Relaxed surfaces of LiAuGa (P63/mmc)

Miller indices refer to the conventional cell with roughly a = 4.4 Å, c = 5.7 Å. A slab's termination, or an adsorbate's site, needn't be the most stable one. Unless it was free, the lattice is the bulk crystal's, which may come from another functional.

A (10-12) slab (10 Au, 10 Ga and 10 Li atoms), relaxed in r2SCAN:
30
Lattice="4.4417 0 0 0 9.5421 0 0 0 24.0809" pbc="T T F"
Li 0 1.73 7.405
Ga 0 4.675 7.355
Au 2.221 9.436 7.419
Li 2.221 6.502 7.45
Au 2.221 3.589 7.878
Ga 0 8.461 7.922
Ga 2.221 1.578 9.439
Au 0 6.338 9.352
Li 0 3.33 9.837
Li 2.221 8.134 9.826
Au 0 0.491 10.235
Ga 2.221 5.246 10.162
Ga 0 7.879 11.62
Au 2.221 3.163 11.667
Li 2.221 0.238 12.04
Li 0 5.009 12.04
Au 2.221 6.855 12.414
Ga 0 2.139 12.461
Au 0 9.527 13.846
Ga 2.221 4.772 13.918
Li 0 6.688 14.244
Li 2.221 1.884 14.255
Ga 2.221 8.441 14.642
Au 0 3.68 14.729
Ga 0 1.557 16.158
Au 2.221 6.429 16.203
Li 2.221 3.516 16.63
Au 2.221 0.582 16.662
Ga 0 5.343 16.726
Li 0 8.288 16.675

A (11-20) slab (10 Au, 10 Ga and 10 Li atoms), relaxed in r2SCAN:
30
Lattice="5.6449 0 0 0 7.6933 0 0 0 23.1034" pbc="T T F"
Ga 1.411 2.5 6.968
Ga 4.234 5.193 6.968
Li 0 0 7.213
Li 2.822 0 7.213
Au 4.234 2.639 7.188
Au 1.411 5.055 7.188
Au 1.411 1.305 9.319
Ga 4.234 1.275 9.322
Ga 1.411 6.418 9.322
Au 4.234 6.389 9.319
Li 0 3.847 9.365
Li 2.822 3.847 9.365
Li 0 0 11.552
Li 2.822 0 11.552
Au 4.234 2.527 11.552
Ga 1.411 2.601 11.552
Ga 4.234 5.093 11.552
Au 1.411 5.167 11.552
Li 0 3.847 13.738
Li 2.822 3.847 13.738
Au 1.411 1.305 13.785
Ga 4.234 1.275 13.781
Ga 1.411 6.418 13.781
Au 4.234 6.389 13.785
Li 0 0 15.891
Li 2.822 0 15.891
Au 4.234 2.639 15.915
Au 1.411 5.055 15.915
Ga 1.411 2.5 16.135
Ga 4.234 5.193 16.135

A (0001) slab (6 Au, 6 Ga and 6 Li atoms), relaxed in r2SCAN with the first 9 atoms held:
18
Lattice="4.4417 0 0 -2.2209 3.8466 0 0 0 29.7435" pbc="T T F"
Li 0 0 11.344
Au 2.221 1.282 12.755
Ga 0 2.564 12.755
Li 0 0 14.166
Ga 2.221 1.282 15.577
Au 0 2.564 15.577
Li 0 0 16.989
Au 2.221 1.282 18.4
Ga 0 2.564 18.4
Ga 0 2.564 7.123
Au 2.221 1.282 7.23
Li 0 0 8.432
Ga 2.221 1.282 9.947
Au 0 2.564 9.933
Li 0 0 19.744
Ga 2.221 1.282 21.133
Au 0 2.564 21.234
Li 0 0 22.428

A (21-31) slab (32 Au, 32 Ga and 32 Li atoms), relaxed in r2SCAN:
96
Lattice="9.5421 0 0 -0.4761 14.3579 0 0 0 25.4835" pbc="T T F"
Li 9.355 0.291 7.113
Ga 6.42 13.575 7.44
Ga 6.735 6.5 7.481
Li 1.17 5.409 7.895
Au 4.494 5.361 7.943
Li 1.079 12.366 7.993
Au 4.177 12.531 7.987
Ga 5.832 3.198 8.247
Au 7.955 11.628 8.154
Au 8.094 4.445 8.251
Ga 5.637 10.464 8.277
Ga 0.085 9.718 8.449
Ga 0.296 2.605 8.471
Li 3.056 3.052 8.663
Li 2.861 10.216 8.775
Au 7.512 1.324 8.868
Au 7.293 8.581 8.885
Li 4.714 0.712 9.085
Li 4.497 7.902 9.104
Au 1.683 0.55 9.186
Au 1.476 7.761 9.346
Ga 8.781 6.492 9.656
Ga 8.586 13.561 9.715
Ga 3.004 5.695 9.928
Ga 2.741 12.913 9.995
Li 6.023 5.623 10.145
Li 5.776 12.846 10.156
Au 1.229 3.935 10.511
Au 0.999 11.11 10.564
Li 7.883 3.596 10.731
Li 7.655 10.828 10.713
Au 5.023 3.072 10.769
Au 4.833 10.27 10.799
Ga 2.882 1.72 11.163
Ga 6.655 0.996 11.348
Ga 2.702 8.937 11.261
Li 0.021 1.469 11.379
Ga 6.447 8.166 11.363
Li -0.212 8.67 11.436
Au 4.302 6.776 11.886
Au 4.054 13.961 11.941
Li 1.337 6.407 12
Li 1.098 13.596 12.05
Au 8.067 6.105 12.129
Au 7.811 13.304 12.164
Ga 6.046 4.546 12.62
Li 3.095 4.214 12.71
Ga 5.8 11.741 12.658
Ga 0.164 3.888 12.825
Li 2.87 11.415 12.773
Ga -0.081 11.084 12.864
Au 7.695 2.325 13.319
Li 4.867 2.033 13.434
Au 7.439 9.524 13.355
Au 1.911 1.668 13.543
Li 4.628 9.222 13.483
Au 1.663 8.853 13.598
Li 6.177 6.96 14.047
Ga 9.328 0.276 14.135
Ga 9.06 7.463 14.121
Li 5.944 14.16 14.105
Ga 3.263 6.692 14.223
Ga 3.083 13.909 14.32
Au 1.131 5.359 14.685
Au 0.942 12.557 14.714
Li 7.852 4.802 14.77
Li 7.624 12.033 14.752
Au 4.966 4.519 14.919
Au 4.736 11.694 14.973
Li 0.188 2.783 15.327
Li -0.059 10.006 15.339
Ga 3.224 2.716 15.489
Ga 2.961 9.935 15.556
Ga 6.921 2.068 15.768
Ga 6.726 9.137 15.828
Au 4.489 7.868 16.138
Au 4.758 0.721 16.298
Li 1.726 0.559 16.399
Li 1.467 7.727 16.38
Au 8.214 7.048 16.599
Au 7.995 14.305 16.616
Li 3.104 5.413 16.709
Li 2.908 12.577 16.821
Ga 5.88 5.911 17.034
Ga 5.668 13.024 17.013
Ga 0.328 5.165 17.206
Au 7.413 11.184 17.233
Ga 0.132 12.431 17.236
Au 7.552 4.001 17.33
Au 1.788 3.098 17.497
Li 4.885 3.263 17.49
Au 1.471 10.268 17.54
Li 4.795 10.22 17.588
Ga 9.087 2.054 18.044
Ga 8.771 9.129 18.003
Li 6.627 0.98 18.37

A (22-41) slab (20 Au, 20 Ga and 20 Li atoms), relaxed in r2SCAN with the first 24 atoms held:
60
Lattice="7.6933 0 0 3.8466 11.5062 0 0 0 24.8431" pbc="T T F"
Ga 6.411 9.264 10.379
Au 8.975 9.264 10.379
Li 3.847 10.649 10.651
Au 2.564 0.527 10.923
Ga 5.129 0.527 10.923
Li 7.693 1.912 11.196
Ga 2.564 3.297 11.468
Au 5.129 3.297 11.468
Li 7.693 4.681 11.741
Au 2.564 6.066 12.013
Ga 5.129 6.066 12.013
Li 7.693 7.451 12.285
Au 5.129 8.835 12.558
Ga 10.258 8.835 12.558
Li 7.693 10.22 12.83
Ga 1.282 0.099 13.103
Au 6.411 0.099 13.103
Li 3.847 1.483 13.375
Au 1.282 2.868 13.647
Ga 6.411 2.868 13.647
Li 3.847 4.253 13.92
Au 6.411 5.637 14.192
Ga 8.975 5.637 14.192
Li 3.847 7.022 14.464
Ga 2.552 4.586 7.237
Li 7.654 5.35 7.495
Ga 5.23 7.363 7.537
Au 5.03 4.805 7.628
Au 2.64 7.097 7.78
Li 7.792 8.228 8.036
Ga 10.219 9.67 8.06
Au 5.125 9.822 8.237
Li 7.717 11.017 8.543
Ga 1.361 0.878 8.589
Au 6.457 0.696 8.744
Li 3.862 2.382 8.912
Ga 6.404 3.3 9.137
Au 1.296 3.449 9.178
Li 3.864 5.095 9.834
Ga 8.99 6.267 9.799
Au 6.436 6.528 9.845
Li 3.83 7.879 10.183
Au 8.948 8.395 14.716
Ga 6.38 8.569 14.755
Li 3.807 9.808 14.824
Ga 8.97 11.503 15.331
Au 6.359 11.453 15.44
Li 7.668 1.037 15.687
Au 5.087 2.66 15.833
Ga 2.482 2.64 15.961
Li 7.671 3.892 16.021
Au 2.553 5.224 16.368
Ga 5.163 5.179 16.518
Li 7.64 6.645 16.536
Au 5.084 7.76 16.808
Ga 10.165 7.739 17.025
Li 7.723 9.422 17
Au 10.306 10.325 17.12
Ga 5.144 10.256 17.396
Li 4.021 0.887 17.619

A (21-30) slab (14 Au, 14 Ga and 14 Li atoms), relaxed in r2SCAN:
42
Lattice="5.6449 0 0 0 11.7517 0 0 0 24.3972" pbc="T T F"
Li 2.732 11.665 7.303
Ga 4.361 9.199 7.533
Au 1.483 9.058 7.81
Ga 1.42 6.531 7.987
Au 4.23 6.693 8.134
Li 0.031 4.186 8.635
Li 2.83 4.157 8.634
Ga 4.31 1.717 8.889
Au 1.443 1.729 9.018
Ga 1.233 10.947 9.481
Au 4.2 10.933 9.502
Li 0.003 8.35 10.091
Li 2.811 8.376 10.095
Ga 4.234 5.837 10.526
Au 1.409 5.885 10.553
Au 4.239 3.3 10.954
Ga 1.417 3.366 10.999
Li 2.816 0.833 11.424
Li 5.629 0.851 11.46
Ga 4.213 10.033 11.92
Au 1.402 10.121 11.915
Au 4.225 7.506 12.483
Ga 1.391 7.594 12.477
Li 2.807 5.024 12.937
Li 5.639 5.042 12.973
Ga 4.239 2.51 13.398
Au 1.417 2.576 13.443
Au 4.231 11.743 13.844
Ga 1.411 0.039 13.871
Li 2.825 9.278 14.306
Li 5.633 9.251 14.302
Au 1.378 6.695 14.896
Ga 4.056 6.681 14.917
Au 4.265 4.147 15.379
Ga 1.487 4.159 15.508
Li 0.008 1.719 15.763
Li 2.853 1.689 15.762
Au 1.408 10.934 16.263
Ga 4.242 11.097 16.41
Au 4.306 8.57 16.588
Ga 1.539 8.428 16.864
Li 5.555 5.962 17.094

A (31-41) slab (20 Au, 20 Ga and 20 Li atoms), relaxed in r2SCAN with the first 21 atoms held:
60
Lattice="7.1829 0 0 -2.4304 12.8086 0 0 0 24.8778" pbc="T T F"
Au -1.321 12.101 10.779
Li 3.063 3.839 10.866
Au 5.017 8.386 10.954
Ga 3.327 0.957 11.303
Li 5.281 5.504 11.391
Ga 0.052 10.051 11.478
Au 5.545 2.622 11.827
Li 0.316 7.169 11.915
Au 2.27 11.716 12.002
Ga 0.581 4.286 12.352
Li 2.534 8.833 12.439
Ga 6.919 0.572 12.526
Au 2.799 5.951 12.876
Li 4.752 10.498 12.963
Au 1.954 2.237 13.05
Ga 5.017 7.616 13.4
Li -0.212 12.163 13.487
Ga 4.172 3.901 13.575
Au 0.052 9.281 13.924
Li 4.436 1.019 14.011
Au -0.793 5.566 14.099
Ga 5.494 1.011 7.374
Li 1.495 6.443 7.823
Ga 2.469 3.932 7.949
Au 0.343 2.493 8.054
Au 3.836 11.469 8.091
Ga 1.248 0.087 8.259
Li 3.749 8.301 8.385
Au 3.366 1.594 8.737
Au 4.244 5.585 8.755
Li -1.151 10.004 8.928
Ga -0.861 7.124 9.076
Li 1.205 11.61 9.186
Ga 5.414 3.318 9.304
Au 1.223 8.661 9.617
Au 0.451 4.921 9.821
Li 5.798 0.445 10.077
Ga 3.339 10.206 10.209
Ga 2.591 6.608 10.403
Li 0.849 2.135 10.528
Li 6.661 2.684 14.389
Ga 2.333 10.944 14.433
Ga 1.706 7.436 14.67
Li 1.688 4.416 14.825
Au 4.566 12.662 15.01
Au 3.832 8.989 15.24
Ga 2.178 1.627 15.561
Li 3.87 6.048 15.688
Ga -1.229 10.556 15.844
Li -0.969 7.677 15.952
Au 4.291 3.243 16.142
Au 0.891 12.145 16.173
Li 1.255 9.35 16.509
Ga -0.909 4.87 16.649
Au 1.273 6.211 16.824
Ga 5.259 0.901 16.869
Au 0.101 2.501 16.893
Li 3.437 11.096 16.929
Li 1.114 0.075 17.538
Ga 2.188 3.893 17.522

A (21-31) slab (16 Au, 16 Ga and 16 Li atoms), relaxed in r2SCAN with the first 18 atoms held:
48
Lattice="7.1829 0 0 0.3163 9.5368 0 0 0 25.3662" pbc="T T F"
Li 3.908 7.985 10.63
Au 4.172 5.073 10.747
Ga 5.545 2.958 11.217
Li 5.81 0.046 11.334
Ga 6.39 6.67 11.451
Au 0.581 4.555 11.92
Li 0.845 1.643 12.038
Au 1.425 8.267 12.155
Ga 2.799 6.152 12.624
Li 3.063 3.24 12.742
Ga 3.327 0.327 12.859
Au 5.017 7.75 13.328
Li 5.281 4.837 13.446
Au 5.545 1.924 13.563
Ga 7.235 9.347 14.032
Li 0.316 6.434 14.15
Ga 0.581 3.521 14.267
Au 1.954 1.407 14.736
Li 7.288 9.374 7.168
Ga 1.015 6.846 7.375
Li 2.072 1.558 7.958
Au 2.095 4.649 7.99
Au 2.966 8.375 8.042
Ga 4.201 6.089 8.299
Ga 4.666 0.357 8.516
Li 4.342 3.168 8.689
Au 6.244 7.558 8.971
Li 6.667 4.755 9.125
Au 6.744 1.768 9.235
Ga 1.223 9.139 9.743
Ga 1.665 3.234 10
Li 1.671 6.303 10.119
Au 3.321 1.342 10.531
Li 2.554 8.047 14.723
Au 2.809 5.144 14.987
Li 4.428 0.19 15.332
Ga 4.418 3.207 15.514
Ga 5.262 6.932 15.789
Au 6.519 4.688 16.165
Li 6.629 1.713 16.341
Au 7.42 8.413 16.506
Li 1.806 3.305 16.825
Ga 1.306 6.036 17.068
Ga 1.859 0.478 17.212
Au 3.248 7.67 17.219
Au 4.072 1.752 17.529
Li 4.186 5.052 17.611
Ga 5.361 8.96 17.971

A (10-10) slab (16 Au, 16 Ga and 16 Li atoms), relaxed in r2SCAN:
48
Lattice="5.6449 0 0 0 8.8834 0 0 0 29.6065" pbc="T T F"
Li 2.686 0 7.333
Li 0.137 4.442 7.333
Ga 4.234 2.221 8.307
Ga 4.234 6.663 8.307
Au 1.411 2.221 8.434
Au 1.411 6.663 8.434
Ga 1.179 0 9.645
Ga 1.643 4.442 9.645
Au 4.168 0 9.667
Au 4.299 4.442 9.667
Li 2.827 2.177 10.994
Li 5.64 2.265 10.994
Li 5.64 6.619 10.994
Li 2.827 6.707 10.994
Au 1.402 0 12.211
Ga 4.226 0 12.232
Au 1.42 4.442 12.211
Ga 4.241 4.442 12.232
Ga 1.411 2.221 13.508
Au 4.234 2.221 13.535
Ga 1.411 6.663 13.508
Au 4.234 6.663 13.535
Li 2.821 0 14.802
Li 5.643 0 14.805
Li 0.002 4.442 14.802
Li 2.824 4.442 14.805
Au 1.411 2.221 16.071
Ga 4.234 2.221 16.098
Au 1.411 6.663 16.071
Ga 4.234 6.663 16.098
Ga 1.403 0 17.374
Au 4.224 0 17.396
Ga 1.419 4.442 17.374
Au 4.243 4.442 17.396
Li 0.005 2.177 18.613
Li 2.818 2.265 18.613
Li 2.818 6.619 18.613
Li 0.005 6.707 18.613
Au 1.345 0 19.939
Au 1.477 4.442 19.939
Ga 4.002 0 19.962
Ga 4.466 4.442 19.962
Au 4.234 2.221 21.173
Au 4.234 6.663 21.173
Ga 1.411 2.221 21.3
Ga 1.411 6.663 21.3
Li 5.508 0 22.273
Li 2.959 4.442 22.273

A (31-41) slab (20 Au, 20 Ga and 20 Li atoms), relaxed in r2SCAN with the first 24 atoms held:
60
Lattice="7.1829 0 0 -2.4304 12.8086 0 0 0 25.3146" pbc="T T F"
Au 1.425 8.771 10.692
Li 5.81 0.51 10.779
Au 0.581 5.057 10.866
Ga 3.643 10.436 11.216
Li 0.845 2.174 11.303
Ga 2.799 6.721 11.391
Au -1.321 12.101 11.74
Li 3.063 3.839 11.827
Au 5.017 8.386 11.915
Ga 3.327 0.957 12.264
Li 5.281 5.504 12.352
Ga 0.052 10.051 12.439
Au 5.545 2.622 12.788
Li 0.316 7.169 12.876
Au 2.27 11.716 12.963
Ga 0.581 4.286 13.312
Li 2.534 8.833 13.4
Ga 6.919 0.572 13.487
Au 2.799 5.951 13.837
Li 4.752 10.498 13.924
Au 1.954 2.237 14.011
Ga 5.017 7.616 14.361
Li -0.212 12.163 14.448
Ga 4.172 3.901 14.536
Li 2.033 1.535 7.268
Ga 5.08 0.741 7.755
Li 4.394 3.331 7.852
Au 0.678 11.919 8.053
Ga 1.749 9.626 8.269
Li -0.59 4.906 8.435
Au -0.193 2.215 8.635
Au 3.616 11.323 8.793
Li 1.689 6.708 8.859
Ga 1.945 3.851 8.984
Ga -1.427 12.749 9.222
Li 3.932 8.279 9.299
Au 4.109 5.441 9.56
Li -0.989 10.018 9.673
Au 3.268 1.698 9.783
Ga -0.912 7.047 10.104
Ga 5.427 3.337 10.347
Li 1.144 11.651 10.505
Li 4.416 1.024 14.878
Au 0.133 9.35 14.939
Li 6.657 2.753 15.206
Au -0.6 5.689 15.173
Ga 2.398 11.038 15.513
Ga 1.55 7.308 15.676
Au 4.529 12.668 15.986
Li 1.629 4.294 16.123
Au 3.647 8.86 16.089
Li 3.94 6.054 16.417
Ga 1.896 1.559 16.613
Ga -1.576 10.413 16.707
Au 4.047 2.992 16.915
Au 0.461 12.014 16.913
Li -0.949 7.72 17.007
Ga 5.998 4.616 17.449
Au -0.328 2.26 17.634
Ga 4.926 0.522 17.773

A (21-32) slab (16 Au, 16 Ga and 16 Li atoms), relaxed in r2SCAN:
48
Lattice="7.1829 0 0 -1.6896 10.3887 0 0 0 23.6983" pbc="T T F"
Li 4.323 6.312 7.232
Li 5.303 1.081 7.36
Au 0.353 2.654 7.488
Ga -0.823 8.244 7.453
Ga 1.499 4.888 7.557
Au 1.251 9.768 7.647
Ga 5.39 3.821 8.3
Au 4.085 9.085 8.317
Ga 0.683 0.397 8.538
Li 2.859 2.287 8.569
Li 1.952 7.426 8.598
Au -0.485 6.044 8.77
Au 3.295 4.942 9.402
Ga 2.208 10.289 9.895
Li 0.555 3.32 10.027
Ga 4.582 7.14 9.991
Au 5.227 2.058 10.205
Li -0.051 8.521 10.442
Ga 1.218 5.956 10.755
Au 1.662 0.961 10.931
Li 4.701 9.96 11
Li 5.616 4.757 11.154
Au 2.481 8.154 11.316
Ga 2.965 3.21 11.36
Ga 6.648 2.151 12.338
Au 5.443 7.596 12.382
Li 3.998 0.605 12.544
Li 3.223 5.791 12.698
Au 0.768 4.401 12.767
Ga -0.477 9.795 12.943
Li 0.792 7.23 13.256
Au 4.386 3.304 13.494
Li 1.875 2.041 13.671
Ga 3.341 8.61 13.708
Ga 5.716 5.462 13.804
Au 6.318 0.42 14.297
Au 1.226 9.706 14.928
Li -0.429 3.074 15.129
Li -1.211 8.324 15.1
Ga 1.747 4.964 15.16
Ga 4.223 1.541 15.398
Au 3.838 6.665 15.381
Ga 0.932 0.474 16.141
Au -0.51 5.982 16.051
Au 2.077 2.707 16.21
Ga 1.563 7.507 16.246
Li 4.31 4.281 16.338
Li 3.601 9.438 16.466

A (21-32) slab (24 Au, 24 Ga and 24 Li atoms), relaxed in r2SCAN:
72
Lattice="7.1829 0 0 -1.6896 10.3887 0 0 0 28.8682" pbc="T T F"
Li 4.187 6.376 7.317
Ga -0.888 8.262 7.27
Li 5.23 1.07 7.38
Au 0.24 2.739 7.524
Ga 1.403 4.971 7.586
Au 1.143 9.777 7.655
Ga 5.256 3.926 8.357
Au 4.115 9.08 8.367
Ga 0.59 0.467 8.531
Li 2.777 2.344 8.566
Li 1.902 7.482 8.69
Au -0.595 6.129 8.751
Au 3.103 4.995 9.527
Ga 2.224 10.318 9.836
Li 0.559 3.428 10.037
Ga 4.396 7.174 10.105
Li -0.24 8.623 10.105
Au 5.219 2.083 10.159
Au 1.647 0.979 10.905
Ga 0.924 6.134 10.886
Li 5.554 4.724 11.228
Li 4.698 9.918 11.162
Ga 2.981 3.17 11.383
Au 2.195 8.309 11.44
Ga 6.634 2.2 12.272
Au 5.727 7.405 12.29
Li 4.142 0.668 12.534
Li 3.289 5.858 12.513
Au 0.795 4.347 12.725
Ga -0.066 9.525 12.712
Au 4.365 3.38 13.539
Ga 3.538 8.566 13.597
Li 1.901 1.856 13.769
Li 1.051 7.024 13.751
Au 6.603 0.313 14.012
Ga 5.756 5.492 13.995
Ga 2.168 4.562 14.873
Au 1.321 9.74 14.856
Li -0.31 3.029 15.117
Li -1.16 8.197 15.099
Ga 4.386 1.487 15.271
Au 3.558 6.673 15.329
Au -0.054 5.707 16.143
Ga 0.807 0.528 16.157
Li 3.782 9.385 16.334
Li 4.635 4.195 16.355
Au 2.197 2.648 16.578
Ga 1.29 7.854 16.596
Au 5.728 1.744 17.428
Ga 4.943 6.883 17.485
Li 2.37 5.329 17.64
Li 3.225 0.135 17.706
Ga -0.183 3.919 17.982
Au -0.906 9.074 17.963
Au 2.705 7.971 18.71
Li 0.981 1.431 18.763
Ga 3.527 2.88 18.763
Li 0.182 6.625 18.832
Ga 4.01 10.124 19.032
Au 4.821 5.058 19.341
Au 1.335 3.924 20.117
Li 6.022 2.571 20.178
Li 5.146 7.709 20.302
Ga 0.151 9.586 20.337
Au 3.809 0.973 20.501
Ga 2.668 6.127 20.512
Au 6.781 0.276 21.213
Ga -0.663 5.082 21.282
Au 0.5 7.314 21.345
Li 2.694 8.983 21.488
Ga 1.628 1.792 21.598
Li 3.737 3.677 21.551

A (21-30) slab (14 Au, 14 Ga and 14 Li atoms), relaxed in r2SCAN with the first 14 atoms held:
42
Lattice="5.6449 0 0 0 11.7517 0 0 0 23.9126" pbc="T T F"
Au 1.411 5.876 10.502
Ga 4.234 5.876 10.502
Ga 1.411 3.358 10.987
Au 4.234 3.358 10.987
Li 0 0.839 11.472
Li 2.822 0.839 11.472
Au 1.411 10.073 11.956
Ga 4.234 10.073 11.956
Ga 1.411 7.555 12.441
Au 4.234 7.555 12.441
Li 0 5.036 12.926
Li 2.822 5.036 12.926
Au 1.411 2.518 13.41
Ga 4.234 2.518 13.41
Li 0.016 11.701 7.381
Li 2.806 11.701 7.381
Ga 4.234 9.298 7.481
Au 1.411 9.227 7.712
Ga 1.411 6.685 7.995
Au 4.234 6.823 8.143
Li 0.012 4.229 8.631
Li 2.81 4.229 8.631
Ga 4.234 1.776 8.926
Au 1.411 1.739 8.971
Ga 1.411 10.957 9.566
Au 4.234 10.978 9.573
Li 0 8.42 10.055
Li 2.822 8.42 10.055
Ga 1.411 0.003 13.905
Au 4.234 0.008 13.884
Li 2.843 9.261 14.28
Li 5.624 9.261 14.28
Au 1.411 6.705 14.891
Ga 4.234 6.715 14.916
Au 4.234 4.19 15.303
Ga 1.411 4.192 15.442
Li 2.828 1.735 15.76
Li 5.64 1.735 15.76
Au 1.411 11.04 16.331
Au 4.234 8.664 16.533
Ga 4.234 11.177 16.467
Ga 1.411 8.501 16.752

A (31-40) slab (20 Au, 20 Ga and 20 Li atoms), relaxed in r2SCAN:
60
Lattice="5.6449 0 0 0 16.0148 0 0 0 24.533" pbc="T T F"
Ga 4.234 13.507 7.165
Au 1.411 13.363 7.381
Li 0.017 4.267 7.732
Li 2.806 4.267 7.732
Ga 1.411 10.866 7.715
Au 4.234 11.024 7.855
Ga 4.234 1.902 8.069
Au 1.411 1.917 8.243
Li 0.013 8.594 8.605
Li 2.81 8.594 8.605
Ga 1.411 15.442 8.829
Au 4.234 15.468 8.85
Ga 4.234 6.203 9.084
Au 1.411 6.193 9.174
Li 0.017 12.923 9.688
Li 2.806 12.923 9.688
Ga 1.411 3.75 9.999
Au 4.234 3.739 10.008
Ga 4.234 10.436 10.317
Au 1.411 10.464 10.34
Li 0.001 1.239 10.688
Li 2.821 1.239 10.688
Ga 1.411 7.989 11.018
Au 4.234 7.954 10.996
Ga 4.234 14.776 11.33
Au 1.411 14.835 11.363
Li 2.83 5.569 11.734
Li 5.637 5.569 11.734
Au 4.234 12.311 12.08
Ga 1.411 12.351 12.074
Ga 4.234 3.048 12.459
Au 1.411 3.088 12.454
Li 0.008 9.829 12.8
Li 2.815 9.829 12.8
Ga 1.411 0.623 13.203
Au 4.234 0.564 13.17
Au 1.411 7.444 13.537
Ga 4.234 7.41 13.515
Li 2.824 14.16 13.845
Li 5.644 14.16 13.845
Au 4.234 4.935 14.193
Ga 1.411 4.962 14.216
Ga 4.234 11.649 14.534
Au 1.411 11.66 14.525
Li 2.839 2.476 14.845
Li 5.628 2.476 14.845
Ga 1.411 9.196 15.449
Au 4.234 9.206 15.359
Au 1.411 15.945 15.683
Ga 4.234 15.972 15.704
Li 2.835 6.805 15.928
Li 5.632 6.805 15.928
Au 4.234 13.482 16.29
Ga 1.411 13.497 16.464
Au 1.411 4.375 16.678
Ga 4.234 4.533 16.818
Li 2.839 11.132 16.801
Li 5.628 11.132 16.801
Au 4.234 2.035 17.152
Ga 1.411 1.892 17.368

A (11-21) slab (20 Au, 20 Ga and 20 Li atoms), relaxed in r2SCAN:
60
Lattice="7.6933 0 0 0 12.1321 0 0 0 24.5533" pbc="T T F"
Ga 2.541 10.555 7.299
Li 4.236 3.693 7.631
Li 7.642 9.685 7.673
Au 4.925 10.149 7.894
Ga 1.252 1.942 7.987
Ga 5.16 7.642 7.991
Au 2.56 8.163 8.171
Au 6.43 2.056 8.318
Li 3.907 0.729 8.494
Li 0.054 7.011 8.718
Ga 2.57 5.742 8.974
Ga 6.382 11.723 9.197
Au 1.275 11.757 9.156
Au 5.153 5.525 9.362
Li 7.625 4.274 9.607
Au 2.484 3.27 9.79
Ga 5.016 2.931 10.207
Ga 1.298 9.085 10.209
Li 3.682 10.56 10.16
Au 6.41 9.106 10.277
Li 3.877 7.773 10.808
Li 7.526 1.682 10.926
Ga 2.588 0.898 11.015
Au 1.359 6.38 11.181
Ga 6.497 6.579 11.242
Au 5.117 0.401 11.329
Li 0.16 11.158 11.646
Li 3.846 5.058 11.775
Ga 1.298 3.691 12.136
Au 6.383 3.917 12.152
Au 2.536 9.654 12.401
Ga 5.145 9.88 12.417
Li 0 8.513 12.778
Li 4.007 2.413 12.907
Au 1.271 1.038 13.224
Ga 2.65 6.993 13.311
Au 5.205 7.191 13.372
Ga 6.434 0.541 13.538
Li 3.679 11.889 13.627
Li 0.03 5.798 13.745
Au 2.563 4.465 14.276
Ga 5.144 4.486 14.344
Ga 1.17 10.64 14.346
Li 7.528 3.011 14.393
Au 6.331 10.301 14.763
Li 3.778 9.297 14.946
Au 1.306 8.046 15.191
Ga 2.536 1.848 15.357
Au 5.122 1.814 15.397
Ga 6.417 7.829 15.579
Li 3.901 6.56 15.836
Li 0.06 0.71 16.06
Au 2.583 11.515 16.235
Au 6.406 5.408 16.382
Ga 1.313 5.929 16.562
Ga 5.098 11.629 16.567
Au 1.078 3.422 16.66
Li 3.796 3.886 16.881
Li 0.389 9.878 16.922
Ga 6.388 3.016 17.254

A (11-21) slab (32 Au, 32 Ga and 32 Li atoms), relaxed in r2SCAN:
96
Lattice="7.6933 0 0 0 12.1321 0 0 0 30.7533" pbc="T T F"
Ga 2.519 10.416 7.22
Li 7.648 9.613 7.629
Li 4.1 3.659 7.661
Au 4.972 10.313 7.666
Ga 1.249 1.864 8.045
Ga 5.173 7.805 8.104
Au 2.565 8.054 8.21
Au 6.434 2.138 8.317
Li 3.883 0.721 8.537
Li 0.03 6.935 8.732
Ga 2.511 5.627 9.058
Au 1.312 11.632 9.14
Ga 6.432 11.76 9.112
Au 5.108 5.548 9.278
Li 7.612 4.261 9.697
Au 2.476 3.113 9.929
Li 3.778 10.425 9.975
Ga 5.042 3.004 10.221
Au 6.418 9.037 10.196
Ga 1.304 9.063 10.206
Li 7.651 1.66 10.817
Li 3.85 7.714 10.821
Ga 2.575 0.639 11.094
Au 5.136 0.382 11.231
Au 1.297 6.363 11.239
Ga 6.439 6.45 11.258
Li 3.865 5.08 11.81
Li 0.056 11.164 11.752
Ga 1.296 3.734 12.194
Au 6.4 3.702 12.304
Au 2.56 9.724 12.345
Ga 5.127 9.86 12.262
Li 0.004 8.512 12.792
Li 3.879 2.453 12.852
Au 1.302 1.114 13.279
Ga 6.43 1.051 13.344
Ga 2.582 7.106 13.33
Au 5.152 7.17 13.351
Li 7.679 5.854 13.817
Li 3.814 11.932 13.758
Au 2.559 4.523 14.314
Au 6.413 10.6 14.347
Ga 5.135 4.533 14.377
Ga 1.284 10.633 14.351
Li 0.011 3.241 14.835
Li 3.86 9.323 14.852
Ga 2.575 1.917 15.36
Au 5.142 1.919 15.399
Au 1.295 8.025 15.354
Ga 6.421 8.027 15.393
Li 0.013 0.621 15.902
Li 3.858 6.703 15.918
Ga 1.288 5.411 16.376
Au 6.406 5.422 16.44
Ga 5.131 11.444 16.402
Au 2.566 11.476 16.406
Li 3.832 4.09 16.936
Li 7.661 10.145 16.996
Au 1.305 2.775 17.403
Ga 6.429 2.838 17.423
Ga 2.584 8.893 17.409
Au 5.149 8.83 17.474
Li 0.033 7.491 17.902
Li 3.851 1.432 17.961
Au 6.407 0.22 18.408
Au 2.553 6.243 18.45
Ga 1.28 0.084 18.491
Ga 5.143 6.21 18.559
Li 0.018 4.864 18.943
Li 3.902 10.912 19.002
Ga 2.592 3.494 19.495
Au 5.143 3.581 19.514
Au 1.289 9.562 19.523
Ga 6.422 9.305 19.66
Li 0.003 2.23 19.933
Li 3.804 8.284 19.936
Ga 5.151 0.882 20.547
Ga 1.195 6.94 20.532
Au 2.571 0.907 20.558
Au 6.322 6.832 20.825
Li 7.625 11.651 20.779
Li 3.765 5.683 21.056
Au 1.261 4.396 21.475
Ga 2.586 10.316 21.642
Au 5.158 10.444 21.613
Ga 6.358 4.317 21.696
Li 3.877 3.009 22.022
Li 0.036 9.223 22.216
Au 2.588 7.807 22.437
Au 6.412 1.891 22.543
Ga 1.327 2.139 22.649
Ga 5.096 8.081 22.709
Li 3.802 0.331 23.125
Li 0.253 6.285 23.092
Au 1.125 11.763 23.088
Ga 6.365 11.66 23.533
